Relaxed crystal structures

CaPbEu2Se4 (Pmmm), relaxed in r2SCAN:
{"group": "Pmmm", "cell": {"a": 4.31, "b": 6.116, "c": 8.656}, "sites": [["Ca", "1a", 0, 0, 0], ["Pb", "1c", 0, 0, 0.5], ["Eu", "2t", 0.5, 0.5, 0.2491], ["Se", "1e", 0, 0.5, 0], ["Se", "1g", 0, 0.5, 0.5], ["Se", "2s", 0.5, 0, 0.2392]]}

EuMgPb (Pnma), relaxed in r2SCAN:
{"group": "Pnma", "cell": {"a": 8.036, "b": 4.849, "c": 8.971}, "sites": [["Eu", "4c", 0.0144, 0.25, 0.6906], ["Mg", "4c", 0.1478, 0.25, 0.0658], ["Pb", "4c", 0.2696, 0.25, 0.3913]]}

Li2EuPb (Fm-3m), relaxed in r2SCAN:
{"group": "Fm-3m", "cell": {"a": 7.119}, "sites": [["Pb", "4a", 0, 0, 0], ["Eu", "4b", 0.5, 0.5, 0.5], ["Li", "8c", 0.25, 0.25, 0.25]]}

Li4CaEuPb2 (P4/mmm), relaxed in r2SCAN:
{"group": "P4/mmm", "cell": {"a": 4.994, "c": 7.069}, "sites": [["Pb", "1a", 0, 0, 0], ["Eu", "1c", 0.5, 0.5, 0], ["Pb", "1d", 0.5, 0.5, 0.5], ["Ca", "1b", 0, 0, 0.5], ["Li", "4i", 0, 0.5, 0.253]]}

Li4SrEuPb2 (R-3m), relaxed in r2SCAN:
{"group": "R-3m", "cell": {"a": 5.079, "c": 24.908}, "sites": [["Eu", "3a", 0, 0, 0], ["Sr", "3b", 0, 0, 0.5], ["Pb", "6c", 0, 0, 0.2509], ["Li", "6c", 0, 0, 0.124], ["Li", "6c", 0, 0, 0.3743]]}

Li5EuPb2 (P4/mmm), relaxed in r2SCAN:
{"group": "P4/mmm", "cell": {"a": 4.873, "c": 7.085}, "sites": [["Pb", "1a", 0, 0, 0], ["Eu", "1c", 0.5, 0.5, 0], ["Pb", "1d", 0.5, 0.5, 0.5], ["Li", "1b", 0, 0, 0.5], ["Li", "4i", 0, 0.5, 0.283]]}

Li5EuPbSn (P4/mmm), relaxed in r2SCAN:
{"group": "P4/mmm", "cell": {"a": 4.851, "c": 7.029}, "sites": [["Pb", "1a", 0, 0, 0], ["Eu", "1c", 0.5, 0.5, 0], ["Sn", "1d", 0.5, 0.5, 0.5], ["Li", "1b", 0, 0, 0.5], ["Li", "4i", 0, 0.5, 0.2851]]}
